Relaxed structures from a DFT study of these cases:
- bis(ethylbenzene)molybdenum adsorbed on a full inhibitor layer of acetylacetone (enol) (bound by Hacac + NH2* → C5H7O2* + NH3; 3.4 per nm²) on amorphous Si3N4 with 4.3 NH2 and 4.3 NH per nm²
- the reaction [C5H7O2]* + Mo(PhEt)2 → [C5H7O2]Mo(PhEt)* + PhEt (Mo(PhEt)2 = bis(ethylbenzene)molybdenum) at a full inhibitor layer of acetylacetone (enol) (bound by Hacac + NH2* → C5H7O2* + NH3; 3.4 per nm²) on amorphous Si3N4 with 4.3 NH2 and 4.3 NH per nm²
- the reaction Mo(PhEt)2 → Mo(PhEt)* + PhEt (Mo(PhEt)2 = bis(ethylbenzene)molybdenum) at a full inhibitor layer of acetylacetone (enol) (bound by Hacac + NH2* → C5H7O2* + NH3; 3.4 per nm²) on amorphous Si3N4 with 4.3 NH2 and 4.3 NH per nm²
- bis(ethylbenzene)molybdenum adsorbed on a full inhibitor layer of acetylacetone (enol) (bound by Hacac + NH2* → C5H7O2* + NH3; 3.4 per nm²), less one molecule per cell, on amorphous Si3N4 with 4.3 NH2 and 4.3 NH per nm²
- the reaction [C5H7O2]* + Mo(PhEt)2 → [C5H7O2]Mo(PhEt)* + PhEt (Mo(PhEt)2 = bis(ethylbenzene)molybdenum) at a full inhibitor layer of acetylacetone (enol) (bound by Hacac + NH2* → C5H7O2* + NH3; 3.4 per nm²), less one molecule per cell, on amorphous Si3N4 with 4.3 NH2 and 4.3 NH per nm²
- the reaction Mo(PhEt)2 → Mo(PhEt)* + PhEt (Mo(PhEt)2 = bis(ethylbenzene)molybdenum) at a full inhibitor layer of acetylacetone (enol) (bound by Hacac + NH2* → C5H7O2* + NH3; 3.4 per nm²), less one molecule per cell, on amorphous Si3N4 with 4.3 NH2 and 4.3 NH per nm²

They can include metastable forms and reference structures, such as a clean host or a free molecule. Learned potentials proposed many of the starting structures, and made any amorphous part.

A slab (C31H63MoN43O6Si31), relaxed in r2SCAN+rVV10 with the first 39 atoms held:
175
Lattice="10.7284 0 0 0.5929 10.8538 0 0 0 30" pbc="T T F"
H 2.188 4.547 6
H 5.754 2.33 6.18
H 10.494 4.261 6.169
H 3.997 7.335 6.398
H 6.981 8.052 6.418
H 3.483 2.948 6.589
H 6.258 10.457 6.727
H 5.228 4.859 6.786
Si 1.007 4.577 6.898
H 1.956 8.568 7.009
H 10.335 1.802 7.178
N 3.734 6.919 7.282
Si 5.192 1.868 7.478
N 3.711 2.662 7.536
N 8.811 6.255 7.483
H 2.967 10.382 7.474
N 5.474 0.144 7.553
H 8.732 0.884 7.606
H 11.187 8.916 7.608
N 0.959 6.191 7.706
Si 7.428 7.49 7.714
N 8.138 0.096 7.828
Si 4.791 5.75 7.882
Si 2.231 7.385 7.867
N 10.335 8.554 8.019
N 1.193 3.546 8.275
Si 10.277 6.88 8.401
N 3.258 10.443 8.433
Si 10.619 2.415 8.501
N 6.178 6.616 8.522
Si 6.697 0.455 8.707
N 6.376 2.136 8.839
Si 2.889 3.427 8.774
Si 9.291 9.658 8.783
Si 8.696 4.95 8.914
N 7.897 8.588 8.904
N 9.094 3.269 8.985
N 3.942 4.813 9.137
N 2.371 7.853 9.543
Si 2.258 0.797 9.61
N 0.536 1.133 9.558
Si 3.486 9.263 9.632
Si 7.501 3.026 9.842
N 9.794 5.965 9.79
N 7.275 4.738 9.895
N 3.067 2.266 10.001
N 4.987 8.641 10.009
Si 6.645 8.918 10.039
Si 6.426 6.198 10.214
N 7.107 10.531 10.347
N 9.652 10.508 10.323
Si 3.931 5.098 10.825
N 3.425 10.569 10.798
Si 10.535 0.255 10.902
Si 1.962 7.078 11.108
N 7.053 7.585 11.087
N 5.013 6.295 11.237
N 2.311 5.348 11.317
N 7.801 2.45 11.457
Si 10.021 5.759 11.456
Si 8.427 10.339 11.518
Si 3.668 2.452 11.616
N 4.653 3.79 11.58
Si 4.703 7.955 11.62
N 0.972 9.682 11.64
N 11.101 7.061 11.74
N 10.514 4.122 11.812
N 3.039 7.993 12.138
N 4.748 1.271 12.236
Si 4.391 10.701 12.239
N 10.509 1.362 12.265
Si 9.443 2.768 12.297
H 5.154 3.997 12.441
Si 1.429 4.241 12.352
Si 10.646 8.568 12.443
N 8.957 8.863 12.394
Si 6.465 1.775 12.548
N 8.719 6.036 12.541
Si 7.912 7.515 12.532
N 2.229 2.715 12.591
N 5.292 9.28 12.595
N 7.399 0.393 12.909
Si 2.156 9.347 12.875
Si 1.293 1.377 13.203
H 8.555 5.326 13.246
N 2.959 10.832 13.301
H 5.219 9.037 13.589
H 3.65 6.114 13.723
H 7.816 10.66 13.714
N 6.213 2.904 13.812
N 9.052 3.172 13.918
O 1.229 4.875 13.9
O 6.941 7.563 13.907
N 0.879 8.77 13.887
H 3.847 4.392 14.086
H 7.026 3.385 14.181
H 9.74 3.715 14.443
H 8.782 2.384 14.495
H 5.511 2.706 14.508
C 3.511 5.35 14.491
H 0.998 8.1 14.636
H 9.548 0.001 14.787
O 0.831 1.636 14.78
C 2.077 5.242 14.86
H 9.345 8.239 14.977
O 4.294 8.316 14.992
H 3.499 1.692 15.146
C 7.275 7.774 15.188
H 4.128 5.61 15.347
H 9.004 6.542 15.32
C 8.7 7.567 15.549
C 1.554 1.217 15.847
C 9.406 0.056 15.869
C 2.875 1.884 16.026
O 10.122 4.751 16.039
C 4.93 8.295 16.049
H 9.284 1.105 16.138
H 2.736 2.965 16.108
C 1.643 5.501 16.125
C 6.363 8.112 16.144
H 9.111 10.344 16.149
H 8.881 7.758 16.604
C 11.198 10.328 16.567
C 1.106 0.251 16.674
C 0.306 5.308 16.653
H 2.39 5.875 16.814
H 3.389 1.516 16.913
H 6.982 5.21 16.942
H 8.223 2.751 17.089
H 6.772 8.183 17.144
O 11.141 9.217 17.093
H 5.254 5.509 17.17
H 3.132 8.526 17.198
C 4.206 8.465 17.362
H 5.768 3.077 17.48
H 2.363 10.788 17.468
H 7.316 10.426 17.639
C 6.169 5.188 17.672
H 4.558 9.376 17.858
C 10.798 5.841 18.045
H 10.912 6.93 18.033
H 4.444 7.644 18.044
H 10.386 2.083 18.149
C 8.357 2.849 18.162
C 6.017 3.793 18.271
H 9.802 5.566 18.386
H 6.405 5.921 18.447
H 9.466 9.581 18.579
H 0.816 5.447 18.74
C 7.501 10.49 18.706
C 9.583 2.481 18.76
C 7.287 3.359 18.943
H 5.193 3.772 18.99
H 5.009 0.606 19.142
C 8.725 10.014 19.242
H 0.751 9.187 19.465
C 5.937 0.222 19.554
Mo 7.88 1.36 19.82
H 0.917 10.815 20.108
C 9.757 2.63 20.157
C 7.484 3.532 20.341
C 0.794 9.766 20.387
H 10.693 2.345 20.623
C 8.998 10.125 20.633
C 6.194 0.332 20.942
C 8.709 3.162 20.948
H 6.673 3.92 20.949
H 1.678 9.446 20.942
C 10.27 9.591 21.239
H 10.127 8.523 21.455
C 8.013 10.715 21.471
H 5.467 0.802 21.594
H 8.837 3.274 22.018
H 10.411 10.08 22.207
H 8.215 10.821 22.531

A slab (C31H63MoN43O6Si31), relaxed in r2SCAN+rVV10 with the first 39 atoms held:
175
Lattice="10.7284 0 0 0.5929 10.8538 0 0 0 30" pbc="T T F"
H 2.188 4.547 6
H 5.754 2.33 6.18
H 10.494 4.261 6.169
H 3.997 7.335 6.398
H 6.981 8.052 6.418
H 3.483 2.948 6.589
H 6.258 10.457 6.727
H 5.228 4.859 6.786
Si 1.007 4.577 6.898
H 1.956 8.568 7.009
H 10.335 1.802 7.178
N 3.734 6.919 7.282
Si 5.192 1.868 7.478
N 3.711 2.662 7.536
N 8.811 6.255 7.483
H 2.967 10.382 7.474
N 5.474 0.144 7.553
H 8.732 0.884 7.606
H 11.187 8.916 7.608
N 0.959 6.191 7.706
Si 7.428 7.49 7.714
N 8.138 0.096 7.828
Si 4.791 5.75 7.882
Si 2.231 7.385 7.867
N 10.335 8.554 8.019
N 1.193 3.546 8.275
Si 10.277 6.88 8.401
N 3.258 10.443 8.433
Si 10.619 2.415 8.501
N 6.178 6.616 8.522
Si 6.697 0.455 8.707
N 6.376 2.136 8.839
Si 2.889 3.427 8.774
Si 9.291 9.658 8.783
Si 8.696 4.95 8.914
N 7.897 8.588 8.904
N 9.094 3.269 8.985
N 3.942 4.813 9.137
N 2.371 7.853 9.543
Si 2.255 0.796 9.61
N 0.534 1.13 9.555
Si 3.485 9.263 9.632
Si 7.501 3.027 9.841
N 9.795 5.964 9.79
N 7.275 4.739 9.894
N 3.063 2.266 10.001
N 4.986 8.642 10.012
Si 6.645 8.918 10.039
Si 6.426 6.199 10.215
N 7.107 10.53 10.347
N 9.651 10.502 10.324
Si 3.932 5.098 10.824
N 3.42 10.567 10.799
Si 10.531 0.256 10.901
Si 1.961 7.079 11.109
N 7.053 7.586 11.089
N 5.013 6.295 11.237
N 2.313 5.35 11.315
N 7.803 2.454 11.457
Si 10.024 5.762 11.457
Si 8.426 10.334 11.519
Si 3.667 2.45 11.615
N 4.651 3.787 11.576
Si 4.701 7.955 11.622
N 11.101 7.065 11.743
N 0.967 9.688 11.652
N 10.522 4.128 11.821
N 3.036 7.995 12.141
N 4.746 1.267 12.231
Si 4.388 10.699 12.241
N 10.504 1.368 12.257
Si 9.444 2.775 12.296
H 5.158 3.99 12.435
Si 1.437 4.245 12.356
N 8.953 8.86 12.4
Si 6.463 1.772 12.54
N 8.719 6.034 12.54
Si 7.909 7.512 12.536
Si 10.643 8.57 12.451
N 2.229 2.713 12.594
N 5.289 9.279 12.599
N 7.398 0.392 12.903
Si 2.152 9.348 12.882
Si 1.287 1.376 13.198
H 8.556 5.322 13.244
N 2.955 10.833 13.304
H 5.219 9.035 13.594
H 3.73 6.07 13.675
H 7.825 10.667 13.714
N 6.211 2.902 13.797
N 9.059 3.198 13.917
O 1.274 4.887 13.906
O 6.94 7.55 13.913
N 0.877 8.767 13.899
H 3.9 4.355 14.081
H 7.014 3.399 14.161
H 9.773 3.72 14.428
H 8.771 2.425 14.505
H 5.518 2.704 14.503
C 3.58 5.328 14.462
H 1.014 8.065 14.616
H 9.558 0.267 14.755
O 0.773 1.622 14.759
C 2.147 5.252 14.843
H 9.371 8.081 14.934
O 4.309 8.328 15.016
H 3.405 1.56 15.186
C 7.281 7.734 15.198
H 4.2 5.598 15.313
H 8.949 6.431 15.397
C 8.699 7.483 15.557
C 9.225 0.1 15.777
H 8.997 10.238 15.791
C 1.427 1.19 15.862
C 2.784 1.771 16.063
O 10.227 4.795 16.104
H 6.322 5.037 16.143
C 1.746 5.543 16.111
C 4.951 8.31 16.069
H 8.867 1.051 16.187
H 2.707 2.859 16.166
H 7.721 3.97 16.18
C 6.379 8.081 16.16
H 8.903 7.739 16.595
C 0.884 0.303 16.723
C 6.832 4.272 16.735
C 0.426 5.372 16.678
C 10.93 10.45 16.657
H 6.174 3.406 16.838
H 2.517 5.917 16.773
H 6.183 0.874 16.918
H 3.263 1.352 16.944
H 6.795 8.164 17.157
H 3.178 8.638 17.229
C 4.25 8.532 17.386
O 10.752 9.469 17.38
H 9.207 3.017 17.457
H 1.504 0.004 17.56
H 7.861 5.695 17.949
H 4.649 9.432 17.867
H 8.399 10.063 17.872
C 6.184 0.662 17.984
H 10.925 7.05 17.976
C 7.213 4.822 18.1
C 10.963 5.956 18.056
H 4.454 7.706 18.073
H 4.623 2.106 18.462
C 8.942 2.984 18.506
H 10.042 5.589 18.502
C 7.69 10.57 18.515
H 6.323 5.187 18.622
H 1.079 5.716 18.705
C 5.297 1.351 18.85
H 10.413 1.462 18.976
C 7.927 3.847 19.002
H 7.961 7.633 19.196
C 9.648 2.117 19.377
Mo 7.414 1.686 19.609
H 9.631 9.349 19.896
C 7.728 10.295 19.908
C 5.319 1.079 20.242
C 8.133 7.842 20.254
C 7.64 3.818 20.393
C 8.682 9.259 20.432
H 8.831 7.091 20.63
C 6.229 0.124 20.762
C 9.342 2.091 20.757
H 6.866 4.468 20.787
H 7.181 7.718 20.776
H 4.65 1.612 20.909
C 8.333 2.945 21.266
H 9.869 1.415 21.419
H 8.883 9.453 21.49
H 6.855 10.792 21.83
H 8.089 2.929 22.322

A slab (C15H43N43O6Si31), relaxed in r2SCAN+rVV10 with the first 39 atoms held:
138
Lattice="10.7284 0 0 0.5929 10.8538 0 0 0 27.5" pbc="T T F"
H 2.188 4.547 6
H 5.754 2.33 6.18
H 10.494 4.261 6.169
H 3.997 7.335 6.398
H 6.981 8.052 6.417
H 3.483 2.948 6.589
H 6.258 10.457 6.727
H 5.228 4.859 6.786
Si 1.007 4.577 6.898
H 1.956 8.568 7.009
H 10.335 1.802 7.178
N 3.734 6.919 7.282
Si 5.192 1.868 7.478
N 3.711 2.662 7.536
N 8.811 6.255 7.483
H 2.967 10.382 7.474
N 5.474 0.144 7.553
H 8.732 0.884 7.605
H 11.187 8.916 7.608
N 0.959 6.191 7.706
Si 7.428 7.49 7.714
N 8.138 0.096 7.828
Si 4.791 5.75 7.882
Si 2.231 7.385 7.867
N 10.335 8.554 8.019
N 1.193 3.546 8.275
Si 10.277 6.88 8.401
N 3.258 10.443 8.433
Si 10.619 2.415 8.501
N 6.178 6.616 8.522
Si 6.697 0.455 8.707
N 6.376 2.136 8.839
Si 2.889 3.427 8.774
Si 9.291 9.658 8.783
Si 8.696 4.95 8.914
N 7.897 8.588 8.904
N 9.094 3.269 8.985
N 3.942 4.813 9.137
N 2.371 7.853 9.543
Si 2.258 0.797 9.611
N 0.537 1.134 9.557
Si 3.486 9.263 9.632
Si 7.501 3.025 9.841
N 9.794 5.965 9.79
N 7.275 4.738 9.895
N 3.067 2.266 10.001
N 4.986 8.641 10.014
Si 6.645 8.917 10.039
Si 6.425 6.198 10.214
N 7.106 10.53 10.346
N 9.652 10.512 10.321
Si 3.931 5.097 10.825
N 3.425 10.568 10.799
Si 10.534 0.258 10.901
Si 1.962 7.077 11.109
N 7.051 7.584 11.088
N 5.012 6.294 11.238
N 2.311 5.347 11.314
N 7.801 2.448 11.456
Si 10.023 5.759 11.455
Si 8.427 10.342 11.515
Si 3.667 2.449 11.617
N 4.651 3.788 11.581
Si 4.7 7.953 11.623
N 0.971 9.684 11.637
N 11.102 7.062 11.742
N 10.517 4.122 11.809
N 3.035 7.992 12.142
N 4.746 1.268 12.238
Si 4.389 10.698 12.242
N 10.506 1.363 12.264
Si 9.444 2.77 12.297
Si 1.43 4.24 12.349
H 5.154 3.994 12.442
Si 10.644 8.572 12.439
N 8.957 8.864 12.383
Si 6.465 1.774 12.545
N 8.72 6.035 12.539
Si 7.917 7.516 12.527
N 2.227 2.712 12.592
N 5.288 9.276 12.602
N 7.399 0.392 12.908
Si 2.151 9.349 12.874
Si 1.288 1.375 13.205
H 8.558 5.33 13.25
N 2.956 10.829 13.302
H 5.223 9.031 13.596
H 7.808 10.656 13.709
N 6.214 2.905 13.806
H 3.715 6.058 13.757
N 9.054 3.185 13.913
O 1.239 4.886 13.893
O 6.965 7.567 13.916
N 0.869 8.782 13.891
H 3.833 4.326 14.101
H 7.029 3.385 14.171
H 9.729 3.749 14.433
H 8.782 2.41 14.503
H 5.522 2.697 14.509
C 3.531 5.292 14.513
H 0.991 8.091 14.621
O 0.816 1.625 14.781
H 9.474 0.114 14.943
C 2.086 5.239 14.857
O 4.345 8.238 15.006
H 9.281 8.575 15.012
H 3.486 1.621 15.079
H 9.217 6.815 15.118
C 7.321 7.782 15.189
H 4.141 5.515 15.385
C 8.773 7.737 15.498
C 1.545 1.225 15.851
C 9.34 0.233 16.021
C 2.895 1.844 15.973
H 2.792 2.931 16.043
O 10.095 4.863 16.003
C 1.64 5.534 16.109
C 4.969 8.181 16.068
H 9.275 1.304 16.226
C 6.405 8.03 16.171
H 9.022 10.585 16.342
C 11.018 5.398 16.618
H 8.965 7.818 16.564
C 1.073 0.329 16.743
H 2.389 5.888 16.806
C 11.108 10.492 16.754
H 3.421 1.475 16.852
H 6.82 8.119 17.167
H 3.156 8.409 17.194
C 4.222 8.283 17.377
O 10.98 9.462 17.409
H 1.747 0.026 17.535
C 10.787 5.966 17.996
H 10.952 7.048 17.981
H 4.396 7.392 17.987
H 4.596 9.13 17.958
H 9.771 5.752 18.321
H 0.772 5.545 18.71
